Relaxed point defects in In3Ga5O12 (Ia-3d)

Each is one defect in a periodic cell, named by the atoms that it adds and removes. Nearby atoms may have rearranged, and its site needn't be the most stable one. Unless it was free, the lattice is the bulk crystal's, which may come from another functional.

One interstitial As atom (AsGa20In12O48, charge -1), loosely relaxed in r2SCAN:
81
Lattice="6.0544 6.0544 -6.0544 6.0544 6.0544 6.0544 6.0544 -6.0544 -6.0544" pbc="T T T"
O 11.849 0.683 -10.311
Ga 10.602 -0.078 -9.229
Ga 9.211 2.926 -9.109
O 13.373 2.293 -8.867
O 9.456 1.129 -8.498
Ga 12.209 3.042 -7.685
O 8.715 3.21 -7.174
O 7.823 -0.187 -6.738
O 11.473 1.925 -6.453
O 12.881 4.325 -6.523
O 6.761 -4.328 -6.435
Ga 12.027 0.021 -6.359
Ga 8.96 -1.519 -6.221
In 9.12 1.486 -6.04
Ga 9.19 4.493 -5.972
In 15.139 4.52 -5.956
Ga 6.117 5.929 -5.975
O 10.224 -0.305 -5.763
O 6.666 1.835 -5.796
O 14.014 6.452 -5.501
O 7.983 5.699 -5.286
O 8.374 -2.701 -4.937
O 14.413 2.712 -4.872
In 12.102 3.439 -4.783
In 6.066 -3.055 -4.676
O 9.921 3.379 -4.68
Ga 6.016 2.954 -4.518
O 6.298 -0.647 -4.304
O 11.892 5.515 -4.277
As 12.325 0.442 -4.078
O 8.726 1.219 -3.812
O 15.391 4.827 -3.762
O 9.445 7.267 -3.793
O 12.399 2.06 -3.361
O 7.264 3.691 -3.417
O 4.787 2.286 -3.345
O 13.351 8.414 -3.286
Ga 7.513 0.021 -3.154
In 4.569 0.004 -3.072
In 7.62 6.038 -3.094
Ga 10.597 6.05 -3.073
Ga 9.004 3.026 -2.96
Ga 15.018 2.995 -3.017
In 13.656 6.12 -2.981
O 4.985 -2.397 -2.855
In 10.38 -0.049 -2.754
O 13.384 3.991 -2.483
O 8.656 -1.214 -2.424
O 9.406 4.864 -2.355
O 2.79 1.106 -2.227
O 5.766 5.264 -1.998
O 6.348 0.716 -1.925
O 10.349 2.203 -1.902
O 11.73 6.775 -1.858
Ga 12.071 2.918 -1.637
In 5.98 3.045 -1.531
In 11.996 8.981 -1.476
O 3.708 3.302 -1.251
O 9.701 8.802 -1.206
O 8.1 2.802 -1.143
O 7.855 6.37 -0.849
O 4.319 -0.354 -0.635
O 10.313 0.078 -0.612
O 11.463 4.204 -0.368
Ga 9.212 1.57 -0.255
Ga 6.158 0.143 -0.087
Ga 12.047 6.028 -0.07
In 3.06 1.495 -0.008
In 9.043 4.517 -0.004
Ga 9.005 7.56 -0.048
O 5.385 1.891 0.288
O 6.716 4.321 0.377
O 11.308 10.241 0.475
O 10.181 6.325 0.622
O 9.805 2.684 1.093
Ga 6.103 3.048 1.534
O 8.941 4.741 2.421
O 4.857 3.641 2.753
Ga 3.034 3.016 2.958
Ga 7.769 5.722 3.408
O 6.674 4.938 4.609

One interstitial As atom (AsGa20In12O48, charge +1), loosely relaxed in r2SCAN:
81
Lattice="6.0544 6.0544 -6.0544 6.0544 6.0544 6.0544 6.0544 -6.0544 -6.0544" pbc="T T T"
O 11.67 0.79 -10.44
Ga 10.625 0.031 -9.122
Ga 9.089 3.031 -9.074
O 13.316 2.541 -8.838
O 9.428 1.222 -8.424
Ga 12.087 3.067 -7.578
O 8.415 3.323 -7.277
O 7.914 -0.24 -6.784
O 6.771 -4.289 -6.544
O 11.442 1.84 -6.384
O 12.757 4.255 -6.359
Ga 9.111 -1.442 -6.114
Ga 6.1 0.058 -6.069
In 9.087 1.547 -6.077
Ga 9.086 4.524 -6.076
In 15.099 4.553 -6.086
Ga 12.05 0.005 -5.952
Ga 12.07 6.06 -6.022
O 6.766 1.887 -5.757
O 7.65 5.447 -5.445
O 13.922 6.379 -5.371
O 10.255 -0.25 -5.336
O 8.422 -2.596 -4.899
O 14.438 2.753 -4.903
O 9.766 3.344 -4.846
In 6.069 -2.842 -4.571
Ga 6.031 3.074 -4.576
In 12.107 3.056 -4.557
O 6.373 -0.622 -4.237
O 12.405 0.729 -4.198
O 11.791 5.37 -4.216
As 7.645 6.943 -4.152
O 15.459 4.899 -3.756
O 9.637 7.378 -3.756
O 8.778 1.18 -3.713
O 4.843 2.351 -3.377
O 13.307 8.4 -3.357
O 7.243 3.507 -3.247
Ga 9.142 -2.921 -3.067
In 4.538 0.03 -3.058
Ga 15.139 3.081 -3.103
In 13.643 6.083 -3.052
Ga 7.566 0.013 -3.008
In 10.587 0.012 -3.046
Ga 9.146 2.93 -2.997
Ga 10.62 6.059 -2.989
O 13.318 3.759 -2.757
O 4.847 -2.262 -2.719
O 10.943 2.324 -2.744
O 2.743 1.224 -2.423
O 8.771 -1.171 -2.313
In 7.575 5.416 -2.338
O 9.587 4.748 -2.205
O 6.319 0.658 -1.824
O 11.835 6.768 -1.822
O 5.564 5.307 -1.73
Ga 12.127 3.054 -1.557
In 5.981 2.887 -1.497
In 12.106 9.077 -1.538
O 3.7 3.379 -1.263
O 9.76 8.758 -1.25
O 8.409 2.744 -1.161
O 10.224 0.337 -0.764
O 4.141 -0.23 -0.644
O 7.893 6.317 -0.455
O 11.504 4.241 -0.299
Ga 11.998 -0.018 -0.159
In 3.026 1.638 -0.199
Ga 9.078 1.527 0.024
Ga 9.133 7.598 0.005
In 9.168 4.518 0.149
O 5.354 1.844 0.284
O 6.712 4.22 0.279
O 11.316 10.276 0.272
O 10.319 6.377 0.683
O 9.798 2.737 1.212
Ga 6.046 3.033 1.501
O 8.769 4.869 2.34
O 4.878 3.786 2.693
Ga 7.562 6.072 3.022
O 6.35 5.316 4.164

One interstitial As atom (AsGa20In12O48, charge +3), loosely relaxed in r2SCAN:
81
Lattice="6.0544 6.0544 -6.0544 6.0544 6.0544 6.0544 6.0544 -6.0544 -6.0544" pbc="T T T"
O 11.896 0.54 -10.327
Ga 10.619 -0.114 -9.125
O 13.137 2.713 -8.691
O 9.335 1.093 -8.402
O 10.814 3.502 -8.198
As 11.63 1.945 -7.99
O 8.251 3.167 -7.123
O 7.779 -0.336 -6.748
O 6.706 -4.292 -6.45
O 11.583 1.808 -6.267
O 12.834 4.381 -6.306
Ga 9.023 -1.546 -6.125
Ga 9.162 4.49 -6.147
Ga 6.101 5.943 -6.097
In 9.051 1.459 -5.992
In 15.092 4.55 -5.955
Ga 12.106 6.169 -5.933
O 10.251 -0.335 -5.507
O 7.941 5.682 -5.434
O 13.943 6.475 -5.285
O 6.817 1.345 -5.091
O 8.309 -2.769 -4.918
O 14.386 2.671 -4.874
O 9.893 3.355 -4.908
In 6.069 -3.136 -4.731
In 12.137 3.095 -4.596
Ga 6.087 2.938 -4.507
O 12.386 0.546 -4.246
O 11.779 5.53 -4.139
O 6.106 -1.019 -3.937
O 15.471 4.804 -3.807
O 9.009 1.234 -3.743
O 9.233 7.28 -3.634
Ga 7.475 0.329 -3.494
O 4.839 2.342 -3.293
O 7.345 3.603 -3.343
O 13.256 8.422 -3.326
Ga 9.052 -2.959 -3.108
In 4.415 0.189 -3.067
Ga 15.093 3.029 -3.052
In 7.61 5.788 -3.122
In 10.595 -0.008 -3.019
Ga 9.237 3.039 -3.029
In 13.605 6.071 -3.021
Ga 10.554 6.191 -2.958
Ga 15.054 9.031 -2.973
O 11.017 2.324 -2.775
O 13.316 3.813 -2.778
O 8.498 -1.118 -2.591
O 2.615 1.21 -2.387
O 9.463 4.849 -2.336
Ga 6.627 -1.552 -2.074
O 6.409 0.551 -1.941
O 5.732 5.158 -1.852
O 11.717 6.955 -1.715
Ga 12.172 3.038 -1.588
In 12.011 9.156 -1.611
In 6.077 3.02 -1.515
O 8.514 2.703 -1.183
O 3.634 3.282 -1.227
O 9.625 8.921 -1.237
O 7.826 6.363 -0.837
O 4.242 -0.247 -0.729
O 10.26 0.169 -0.673
O 11.425 4.213 -0.362
In 2.971 1.482 -0.06
Ga 11.995 6.012 -0.065
Ga 8.987 7.588 -0.111
Ga 9.166 1.499 0.035
In 9.109 4.515 -0.018
Ga 6.084 5.918 0.026
O 5.364 1.895 0.245
O 6.876 4.191 0.324
O 11.54 10.092 0.26
O 10.192 6.363 0.642
O 9.906 2.679 1.303
Ga 6.049 3.053 1.489
O 8.866 4.802 2.458
O 4.788 3.77 2.636
Ga 7.547 5.983 2.998
O 6.346 5.294 4.202

One interstitial As atom (AsGa20In12O48, charge +5), loosely relaxed in r2SCAN:
81
Lattice="6.0544 6.0544 -6.0544 6.0544 6.0544 6.0544 6.0544 -6.0544 -6.0544" pbc="T T T"
O 11.706 0.761 -10.327
Ga 9.202 -2.894 -9.154
Ga 10.559 0.074 -9.026
O 13.289 2.27 -8.82
O 9.405 1.316 -8.273
Ga 12.088 2.988 -7.641
O 8.23 3.748 -7.41
O 7.929 -0.347 -6.775
O 12.772 4.228 -6.472
O 11.458 1.77 -6.395
In 15.081 4.527 -6.153
Ga 9.08 -1.584 -6.084
Ga 6.146 0.05 -6
In 9.146 1.409 -6.018
Ga 9.032 4.584 -5.934
O 6.885 1.884 -5.781
O 7.797 5.901 -5.512
O 13.887 6.359 -5.402
O 10.347 -0.397 -5.326
O 8.397 -2.861 -4.912
O 14.546 2.843 -4.876
O 9.755 3.267 -4.909
In 12.106 3.115 -4.747
In 6.104 -3.005 -4.566
Ga 6.124 3.108 -4.593
O 6.46 -0.672 -4.227
O 12.708 0.976 -4.207
O 11.873 5.287 -4.217
O 8.763 1.167 -3.721
O 9.343 7.067 -3.651
O 15.325 4.982 -3.597
O 4.913 2.417 -3.365
O 7.348 3.913 -3.444
O 13.343 8.42 -3.33
In 4.656 -0.007 -3.187
In 10.421 -0.222 -3.13
Ga 8.974 2.963 -3.098
In 7.45 6.13 -3.089
In 13.634 6.239 -3.101
Ga 7.551 0.008 -2.96
Ga 10.637 5.978 -3.033
Ga 9.048 8.976 -3.019
O 4.884 -2.354 -2.803
O 11.024 2.033 -2.75
O 13.16 3.272 -2.72
As 12.796 1.467 -2.498
O 8.696 -1.299 -2.388
O 2.432 1.054 -2.252
O 9.954 4.444 -2.244
O 5.734 5.36 -1.852
O 6.295 0.723 -1.846
O 11.838 6.692 -1.832
Ga 11.531 3.477 -1.62
In 6.037 3.042 -1.508
In 11.969 8.871 -1.498
O 8.293 2.712 -1.287
O 3.687 3.249 -1.25
O 9.741 8.702 -1.226
O 10.168 0.214 -0.759
O 7.981 6.276 -0.767
O 4.188 -0.323 -0.698
O 12.519 1.855 -0.719
Ga 9.001 1.48 -0.109
O 11.44 4.305 -0.072
Ga 6.037 0.002 -0.034
Ga 11.948 0.038 0.018
In 3.156 1.483 0.043
In 9.051 4.527 0.039
Ga 6.124 6.038 -0.023
Ga 9.069 7.554 0.044
O 11.463 10.277 0.179
O 6.753 4.242 0.324
O 5.346 1.821 0.357
O 10.366 6.473 0.73
O 9.752 2.654 1.07
Ga 6.072 3.039 1.519
O 8.91 4.821 2.217
O 4.869 3.659 2.774
Ga 9.191 2.95 2.874
Ga 7.985 5.244 3.672
O 6.268 5.768 4.017

One interstitial As atom (AsGa20In12O48, atomic moments summing to 0.7 μB), loosely relaxed in r2SCAN:
81
Lattice="6.0544 6.0544 -6.0544 6.0544 6.0544 6.0544 6.0544 -6.0544 -6.0544" pbc="T T T"
O 11.823 0.656 -10.265
Ga 10.555 -0.075 -9.193
Ga 9.207 2.953 -9.108
O 13.372 2.341 -8.88
O 9.429 1.163 -8.465
Ga 12.215 3.023 -7.647
O 8.565 3.308 -7.178
O 7.898 -0.25 -6.807
O 11.401 1.893 -6.461
O 6.722 -4.311 -6.379
Ga 12.007 0.015 -6.376
O 12.876 4.274 -6.448
Ga 9.066 -1.478 -6.117
In 9.109 1.523 -6.042
In 15.116 4.523 -6.004
Ga 6.04 5.968 -5.961
Ga 9.198 4.509 -5.944
O 6.723 1.811 -5.79
O 10.283 -0.269 -5.45
O 7.929 5.706 -5.359
O 13.981 6.461 -5.442
O 8.406 -2.698 -4.926
O 14.415 2.671 -4.876
O 9.905 3.356 -4.697
In 12.101 3.368 -4.665
In 6.078 -3.019 -4.641
Ga 6.03 2.946 -4.535
O 6.35 -0.631 -4.295
O 11.868 5.494 -4.258
O 8.786 1.211 -3.769
O 9.447 7.269 -3.792
O 15.336 4.823 -3.742
O 11.866 1.62 -3.489
O 4.789 2.268 -3.363
O 7.252 3.721 -3.428
O 13.332 8.457 -3.279
In 4.608 -0.012 -3.069
Ga 7.563 0.02 -3.11
In 7.607 6.042 -3.138
Ga 10.597 6.06 -3.054
Ga 8.984 3.009 -2.961
Ga 15.058 2.99 -3.013
In 13.631 6.134 -3.036
In 10.525 -0.043 -2.861
O 4.993 -2.41 -2.822
O 13.223 3.734 -2.716
O 8.737 -1.189 -2.411
O 9.425 4.835 -2.375
O 2.804 1.147 -2.116
O 6.347 0.676 -1.904
O 5.669 5.222 -1.947
O 11.775 6.771 -1.86
O 10.309 2.269 -1.814
Ga 12.026 2.873 -1.591
In 5.962 3.022 -1.548
In 12.028 9.019 -1.487
O 3.703 3.377 -1.256
O 8.05 2.759 -1.175
O 9.743 8.793 -1.228
O 7.86 6.395 -1.004
O 4.328 -0.35 -0.595
O 10.263 0.102 -0.614
O 11.523 4.221 -0.36
Ga 9.171 1.571 -0.234
Ga 6.142 0.126 -0.053
In 9.108 4.495 -0.118
Ga 12.101 6.023 -0.07
Ga 9.011 7.533 -0.107
In 3.079 1.526 0.032
O 5.391 1.927 0.292
O 6.833 4.353 0.374
O 11.341 10.215 0.419
O 10.184 6.297 0.582
O 9.774 2.728 1.091
Ga 6.131 3.106 1.513
As 6.926 6.545 1.704
O 8.981 4.778 2.532
O 4.86 3.744 2.701
Ga 3.045 3.043 2.964
Ga 7.837 5.714 3.585
O 6.352 5.159 4.418

One interstitial As atom (AsGa20In12O48, charge +2, atomic moments summing to 0.8 μB), loosely relaxed in r2SCAN:
81
Lattice="6.0544 6.0544 -6.0544 6.0544 6.0544 6.0544 6.0544 -6.0544 -6.0544" pbc="T T T"
O 11.708 0.788 -10.384
Ga 10.597 0.026 -9.101
Ga 9.096 3.029 -9.068
O 13.337 2.473 -8.823
O 9.413 1.227 -8.402
Ga 12.074 3.045 -7.573
O 8.407 3.358 -7.259
O 7.888 -0.264 -6.797
O 6.743 -4.198 -6.418
O 11.425 1.827 -6.378
O 12.785 4.234 -6.383
Ga 9.071 -1.474 -6.1
In 9.073 1.538 -6.077
Ga 9.118 4.546 -6.069
In 15.118 4.566 -6.075
Ga 12.097 6.043 -6.053
Ga 12.021 -0.007 -5.947
O 6.756 1.872 -5.782
O 7.848 5.789 -5.497
O 13.924 6.386 -5.383
O 10.226 -0.283 -5.335
O 8.395 -2.661 -4.886
O 14.439 2.757 -4.901
O 9.767 3.351 -4.852
In 6.047 -2.813 -4.601
Ga 6.01 3.027 -4.579
In 12.118 3.05 -4.564
O 6.374 -0.62 -4.253
O 11.782 5.376 -4.25
O 12.395 0.707 -4.206
As 7.566 6.923 -3.902
O 15.452 4.898 -3.763
O 9.484 7.355 -3.824
O 8.796 1.18 -3.732
O 4.818 2.337 -3.372
O 13.324 8.411 -3.357
O 7.246 3.465 -3.287
Ga 9.162 -2.889 -3.064
In 4.542 0.024 -3.052
Ga 15.115 3.076 -3.097
Ga 10.595 6.076 -3.053
In 13.623 6.09 -3.063
Ga 7.572 0.025 -3.033
In 10.595 0.014 -3.041
Ga 9.172 2.92 -3.017
O 13.304 3.764 -2.764
O 4.875 -2.295 -2.746
O 10.964 2.306 -2.74
O 2.71 1.224 -2.406
O 8.773 -1.16 -2.328
O 9.605 4.751 -2.266
In 7.568 5.243 -2.212
O 11.793 6.794 -1.87
O 6.349 0.683 -1.835
O 5.531 5.294 -1.722
Ga 12.121 3.07 -1.552
In 5.93 2.855 -1.498
In 12.126 9.101 -1.539
O 8.436 2.783 -1.173
O 3.676 3.354 -1.249
O 9.772 8.784 -1.243
O 4.207 -0.277 -0.725
O 10.238 0.335 -0.74
O 7.89 6.317 -0.437
O 11.462 4.277 -0.328
In 3.038 1.573 -0.21
Ga 12.028 0.033 -0.14
Ga 9.072 1.54 0.006
Ga 12.132 6.124 -0.05
Ga 9.128 7.606 -0.001
O 6.705 4.204 0.245
In 9.209 4.526 0.174
O 5.334 1.816 0.307
O 11.416 10.318 0.295
O 10.32 6.4 0.689
O 9.81 2.72 1.214
Ga 6.07 3.024 1.487
O 8.787 4.863 2.343
O 4.899 3.767 2.69
Ga 7.564 6.06 3.002
O 6.363 5.353 4.186

One interstitial As atom (AsGa20In12O48, charge +4, atomic moments summing to 0.8 μB), loosely relaxed in r2SCAN:
81
Lattice="6.0544 6.0544 -6.0544 6.0544 6.0544 6.0544 6.0544 -6.0544 -6.0544" pbc="T T T"
O 11.898 0.56 -10.294
Ga 10.655 -0.239 -9.189
O 13.045 2.624 -8.719
O 9.694 1.207 -8.34
O 10.767 3.564 -8.188
As 11.464 1.984 -8.003
O 8.242 3.154 -7.143
O 7.847 -0.259 -6.867
O 6.706 -4.294 -6.442
O 11.53 1.752 -6.32
O 12.801 4.342 -6.306
Ga 9.029 -1.521 -6.149
Ga 9.142 4.485 -6.144
Ga 6.104 5.946 -6.096
In 15.062 4.543 -6.006
Ga 12.083 6.147 -5.959
In 9.047 1.468 -5.922
O 10.246 -0.341 -5.452
O 7.928 5.676 -5.42
O 13.932 6.458 -5.312
O 6.844 1.321 -5.087
O 8.311 -2.733 -4.925
O 14.396 2.682 -4.876
O 9.877 3.323 -4.916
In 6.08 -3.118 -4.743
In 12.134 3.061 -4.594
Ga 6.103 2.926 -4.51
O 12.386 0.607 -4.256
O 11.757 5.509 -4.161
O 6.11 -1.037 -3.902
O 15.384 4.839 -3.795
O 8.998 1.214 -3.681
O 9.225 7.29 -3.648
Ga 7.468 0.304 -3.457
O 4.84 2.368 -3.295
O 7.339 3.605 -3.329
O 13.32 8.338 -3.336
Ga 9.068 -2.965 -3.118
In 4.42 0.208 -3.074
In 7.624 5.809 -3.105
In 13.574 6.04 -3.069
In 10.61 -0.012 -3.014
Ga 9.228 3.041 -3.005
Ga 15.079 3.022 -3.05
Ga 10.547 6.195 -2.981
O 11.003 2.323 -2.765
O 13.302 3.796 -2.782
O 8.473 -1.172 -2.546
O 2.623 1.223 -2.373
O 9.467 4.856 -2.34
Ga 6.611 -1.602 -2.073
O 6.393 0.551 -1.925
O 5.761 5.219 -1.847
O 11.715 6.967 -1.747
Ga 12.164 3.031 -1.586
In 12.015 9.157 -1.6
In 6.086 3.012 -1.502
O 8.512 2.718 -1.164
O 3.655 3.308 -1.239
O 9.62 8.904 -1.246
O 7.851 6.331 -0.785
O 4.217 -0.253 -0.731
O 10.263 0.168 -0.659
O 11.469 4.24 -0.364
In 2.979 1.492 -0.054
Ga 12.015 6.04 -0.11
Ga 9.003 7.584 -0.097
Ga 9.165 1.504 0.042
In 9.111 4.535 -0.017
Ga 6.088 5.906 0.044
O 5.347 1.875 0.255
O 6.845 4.17 0.337
O 11.538 10.095 0.273
O 10.236 6.383 0.648
O 9.906 2.701 1.304
Ga 6.067 3.001 1.503
O 8.841 4.845 2.419
O 4.82 3.741 2.654
Ga 7.539 6.027 2.994
Ga 8.98 3.054 3.054
O 6.351 5.299 4.192
